Relaxed crystal structures

ThRu3B2 (P6/mmm), relaxed in r2SCAN+rVV10:
{"group": "P6/mmm", "cell": {"a": 5.502, "c": 3.067}, "sites": [["Th", "1a", 0, 0, 0], ["Ru", "3g", 0.5, 0, 0.5], ["B", "2c", "1/3", "2/3", 0]]}

ThPt3B2 (P6/mmm), relaxed in r2SCAN+rVV10:
{"group": "P6/mmm", "cell": {"a": 5.544, "c": 3.284}, "sites": [["Th", "1a", 0, 0, 0], ["Pt", "3g", 0.5, 0, 0.5], ["B", "2c", "1/3", "2/3", 0]]}

ThIr3Sn2 (P6/mmm), relaxed in r2SCAN+rVV10:
{"group": "P6/mmm", "cell": {"a": 5.739, "c": 4.139}, "sites": [["Th", "1a", 0, 0, 0], ["Ir", "3g", 0.5, 0, 0.5], ["Sn", "2c", "1/3", "2/3", 0]]}

ThPt3Al2 (P6/mmm), relaxed in r2SCAN+rVV10:
{"group": "P6/mmm", "cell": {"a": 5.535, "c": 4.011}, "sites": [["Th", "1a", 0, 0, 0], ["Pt", "3g", 0.5, 0, 0.5], ["Al", "2c", "1/3", "2/3", 0]]}

ThRh3Si2 (P6/mmm), relaxed in r2SCAN+rVV10:
{"group": "P6/mmm", "cell": {"a": 5.526, "c": 3.689}, "sites": [["Th", "1a", 0, 0, 0], ["Rh", "3g", 0.5, 0, 0.5], ["Si", "2c", "1/3", "2/3", 0]]}

ThIr3Ge2 (P6/mmm), relaxed in r2SCAN+rVV10:
{"group": "P6/mmm", "cell": {"a": 5.585, "c": 3.851}, "sites": [["Th", "1a", 0, 0, 0], ["Ir", "3g", 0.5, 0, 0.5], ["Ge", "2c", "1/3", "2/3", 0]]}
